Relaxed crystal structures

Zn2SiO4 (Pnma), relaxed in HSE06:
{"group": "Pnma", "cell": {"a": 10.349, "b": 6.688, "c": 5.095}, "sites": [["Zn", "8d", 0.1561, 0.0006, 0.1826], ["Si", "4c", 0.4064, 0.25, 0.1837], ["O", "4c", 0.0587, 0.25, 0.2371], ["O", "4c", 0.3851, 0.25, 0.8662], ["O", "8d", 0.1639, 0.5518, 0.8034]]}

BaAl2O4 (P63), relaxed in HSE06:
{"group": "P6_3", "cell": {"a": 10.467, "c": 8.77}, "sites": [["Ba", "2a", 0, 0, 0.25], ["Ba", "6c", 0.508, 0.0086, 0.2602], ["Al", "6c", 0.1539, 0.3307, 0.067], ["Al", "6c", 0.1526, 0.3277, 0.4532], ["Al", "2b", "1/3", "2/3", 0.9496], ["Al", "2b", "1/3", "2/3", 0.5479], ["O", "6c", 0.178, -0.0027, 0.9814], ["O", "6c", 0.6873, -0.0008, 0.052], ["O", "6c", 0.497, 0.1829, 0.9905], ["O", "6c", 0.1797, 0.5007, 0.0043], ["O", "6c", 0.1074, 0.3205, 0.2601], ["O", "2b", "1/3", "2/3", 0.7488]]}

BaB2O4 (R3c), relaxed in HSE06:
{"group": "R3c", "cell": {"a": 12.534, "c": 12.976}, "sites": [["Ba", "18b", 0.3537, -0.0037, 0.3333], ["B", "18b", 0.1237, 0.1002, 0.9734], ["B", "18b", 0.1295, 0.0429, 0.2103], ["O", "18b", 0.2389, 0.1901, 0.9786], ["O", "18b", 0.0961, 0.977, 0.9714], ["O", "18b", 0.249, 0.0861, 0.206], ["O", "18b", 0.0826, 0.1243, 0.212]]}

Be2SiO4 (Pmn21), relaxed in HSE06:
{"group": "Pmn2_1", "cell": {"a": 5.643, "b": 4.792, "c": 4.525}, "sites": [["Be", "4b", 0.2505, 0.8416, 0.178], ["Si", "2a", 0, 0.3268, 0.1794], ["O", "2a", 0, 0.6583, 0.2515], ["O", "2a", 0, 0.2771, 0.8219], ["O", "4b", 0.2771, 0.8451, 0.8182]]}

BeAl2O4 (P63mc), relaxed in r2SCAN:
{"group": "P6_3mc", "cell": {"a": 5.457, "c": 8.814}, "sites": [["Al", "6c", 0.1687, 0.8313, 0.25], ["Al", "2b", "1/3", "2/3", 0.5228], ["Be", "2a", 0, 0, 0.5335], ["Be", "2b", "1/3", "2/3", 0.9361], ["O", "2a", 0, 0, 0.3582], ["O", "2b", "1/3", "2/3", 0.1318], ["O", "6c", 0.4932, 0.5068, 0.3759], ["O", "6c", 0.1555, 0.8445, 0.624]]}

BeAl2O4 (P63mc), relaxed in HSE06:
{"group": "P6_3mc", "cell": {"a": 5.449, "c": 8.802}, "sites": [["Al", "6c", 0.1687, 0.8313, 0.25], ["Al", "2b", "1/3", "2/3", 0.5226], ["Be", "2a", 0, 0, 0.5337], ["Be", "2b", "1/3", "2/3", 0.9361], ["O", "2a", 0, 0, 0.3583], ["O", "2b", "1/3", "2/3", 0.1317], ["O", "6c", 0.4932, 0.5068, 0.3759], ["O", "6c", 0.1554, 0.8446, 0.6239]]}

BeAl2O4 (P-3m1), relaxed in HSE06:
{"group": "P-3m1", "cell": {"a": 5.461, "c": 4.419}, "sites": [["Al", "3f", 0.5, 0, 0.5], ["Al", "1a", 0, 0, 0], ["Be", "2d", "1/3", "2/3", 0.9326], ["O", "2d", "1/3", "2/3", 0.285], ["O", "6i", 0.1776, 0.8224, 0.7581]]}

BeAl2O4 (R-3m), relaxed in HSE06:
{"group": "R-3m", "cell": {"a": 5.45, "c": 26.412}, "sites": [["Al", "9e", 0.5, 0, 0], ["Al", "9d", 0.5, 0, 0.5], ["Al", "6c", 0, 0, 0.0763], ["Be", "6c", 0, 0, 0.7387], ["Be", "6c", 0, 0, 0.4374], ["O", "6c", 0, 0, 0.7971], ["O", "6c", 0, 0, 0.3726], ["O", "18h", 0.8217, 0.1783, 0.0416], ["O", "18h", 0.16, 0.84, 0.1242]]}

CaB2O4 (Pbcn), relaxed in HSE06:
{"group": "Pbcn", "cell": {"a": 11.572, "b": 4.288, "c": 6.294}, "sites": [["Ca", "4c", 0, 0.2783, 0.25], ["B", "8d", 0.1925, 0.8273, 0.1242], ["O", "8d", 0.0864, 0.7278, 0.0878], ["O", "8d", 0.2083, 0.1492, 0.1479]]}

BeB2O4 (Pna21), relaxed in r2SCAN:
{"group": "Pna2_1", "cell": {"a": 8.745, "b": 4.214, "c": 5.323}, "sites": [["Be", "4a", 0.1652, 0.1719, 0], ["B", "4a", 0.1615, 0.1713, 0.5009], ["B", "4a", 0.4103, 0.1748, 0.2505], ["O", "4a", 0.0719, 0.2421, 0.268], ["O", "4a", 0.3938, 0.8255, 0.232], ["O", "4a", 0.1636, 0.8232, 0.5327], ["O", "4a", 0.1791, 0.7877, 0.9671]]}

BeB2O4 (Pna21), relaxed in HSE06:
{"group": "Pna2_1", "cell": {"a": 8.733, "b": 4.209, "c": 5.317}, "sites": [["Be", "4a", 0.1654, 0.1739, 0], ["B", "4a", 0.1615, 0.1733, 0.5007], ["B", "4a", 0.4098, 0.1768, 0.2505], ["O", "4a", 0.0715, 0.242, 0.2683], ["O", "4a", 0.3931, 0.828, 0.2317], ["O", "4a", 0.1638, 0.8258, 0.5335], ["O", "4a", 0.1795, 0.7897, 0.9662]]}

BeB2O4 (R-3), relaxed in HSE06:
{"group": "R-3", "cell": {"a": 11.592, "c": 7.632}, "sites": [["Be", "18f", 0.1949, 0.9841, 0.7508], ["B", "18f", 0.1968, 0.9905, 0.417], ["B", "18f", 0.1942, 0.9816, 0.0837], ["O", "18f", 0.2026, 0.1276, 0.7486], ["O", "18f", 0.3426, 0.002, 0.7498], ["O", "18f", 0.1176, 0.9048, 0.9295], ["O", "18f", 0.1224, 0.913, 0.5709]]}

BeB2O4 (Cc), relaxed in r2SCAN:
{"group": "Cc", "cell": {"a": 6.787, "b": 11.92, "c": 4.917, "beta": 90.36}, "sites": [["Be", "4a", 0.5275, 0.0404, 0.656], ["Be", "4a", 0.9554, 0.1218, 0.4504], ["B", "4a", 0.3022, 0.2214, 0.6556], ["B", "4a", 0.6774, 0.2433, 0.6711], ["B", "4a", 0.1992, 0.9548, 0.4462], ["B", "4a", 0.8181, 0.9119, 0.4481], ["O", "4a", 0.6398, 0.9732, 0.4328], ["O", "4a", 0.7253, 0.3263, 0.4323], ["O", "4a", 0.66, 0.6948, 0.4309], ["O", "4a", 0.2964, 0.0008, 0.6944], ["O", "4a", 0.8356, 0.1632, 0.7066], ["O", "4a", 0.8251, 0.8406, 0.6923], ["O", "4a", 0.499, 0.1773, 0.6033], ["O", "4a", -0.0067, 0.9868, 0.4483]]}

BeB2O4 (Cc), relaxed in HSE06:
{"group": "Cc", "cell": {"a": 6.775, "b": 11.897, "c": 4.904, "beta": 90.34}, "sites": [["Be", "4a", 0.5275, 0.0405, 0.656], ["Be", "4a", 0.9553, 0.1217, 0.45], ["B", "4a", 0.302, 0.2214, 0.656], ["B", "4a", 0.6771, 0.2434, 0.6711], ["B", "4a", 0.199, 0.9546, 0.4456], ["B", "4a", 0.818, 0.9117, 0.4476], ["O", "4a", 0.6399, 0.9732, 0.4327], ["O", "4a", 0.725, 0.3263, 0.4321], ["O", "4a", 0.6602, 0.6947, 0.4309], ["O", "4a", 0.2959, 0.001, 0.6936], ["O", "4a", 0.8351, 0.1632, 0.7062], ["O", "4a", 0.8251, 0.8406, 0.6917], ["O", "4a", 0.4989, 0.1775, 0.6045], ["O", "4a", 0.9931, 0.9865, 0.4477]]}

BeB2O4 (I-42d), relaxed in HSE06:
{"group": "I-42d", "cell": {"a": 5.648, "c": 5.711}, "sites": [["B", "8d", 0.1105, 0.25, 0.125], ["Be", "4b", 0, 0, 0.5], ["O", "16e", 0.2681, 0.4586, 0.1629]]}

Be2SiO4 (I-42d), relaxed in HSE06:
{"group": "I-42d", "cell": {"a": 6.136, "c": 6.007}, "sites": [["Be", "8d", 0.1238, 0.25, 0.125], ["Si", "4b", 0, 0, 0.5], ["O", "16e", 0.2823, 0.4679, 0.1542]]}

BeB2O4 (P-1), relaxed in HSE06:
{"group": "P-1", "cell": {"a": 6.676, "b": 7.176, "c": 7.634, "alpha": 69.18, "beta": 90.12, "gamma": 117.89}, "sites": [["Be", "2i", 0.177, 0.768, 0.8266], ["Be", "2i", 0.2269, 0.404, 0.6168], ["Be", "2i", 0.596, 0.8166, 0.8101], ["B", "2i", 0.1822, 0.7783, 0.157], ["B", "2i", 0.185, 0.7802, 0.4895], ["B", "2i", 0.2229, 0.4064, 0.9479], ["B", "2i", 0.2228, 0.403, 0.2836], ["B", "2i", 0.5975, 0.8215, 0.1424], ["B", "2i", 0.5926, 0.8207, 0.4765], ["O", "2i", 0.3342, 0.0287, 0.0624], ["O", "2i", 0.3267, 0.0303, 0.4191], ["O", "2i", 0.3327, 0.0509, 0.7332], ["O", "2i", 0.9678, 0.2991, 0.9695], ["O", "2i", 0.9729, 0.3051, 0.3308], ["O", "2i", 0.9449, 0.2782, 0.658], ["O", "2i", 0.6996, 0.6749, 0.1789], ["O", "2i", 0.6915, 0.6648, 0.54], ["O", "2i", 0.7291, 0.6721, 0.8573], ["O", "2i", 0.3345, 0.6672, 0.1942], ["O", "2i", 0.3378, 0.6803, 0.5242], ["O", "2i", 0.3287, 0.6494, 0.8652]]}

BeB2O4 (P31), relaxed in HSE06:
{"group": "P3_1", "cell": {"a": 6.687, "c": 7.653}, "sites": [["Be", "3a", 0.176, 0.7643, 0.75], ["Be", "3a", 0.4089, 0.1833, 0.2515], ["B", "3a", 0.1887, 0.7868, 0.0751], ["B", "3a", 0.1718, 0.769, 0.419], ["B", "3a", 0.3977, 0.1772, 0.5831], ["B", "3a", 0.4081, 0.1757, 0.9067], ["O", "3a", 0.3278, 0.0382, 0.0685], ["O", "3a", 0.3256, 0.0238, 0.4296], ["O", "3a", 0.3319, 0.0434, 0.7444], ["O", "3a", 0.2976, 0.3396, 0.2622], ["O", "3a", 0.2779, 0.3215, 0.5807], ["O", "3a", 0.3139, 0.3335, 0.9047], ["O", "3a", 0.3449, 0.655, 0.75], ["O", "3a", 0.689, 0.3516, 0.2445]]}
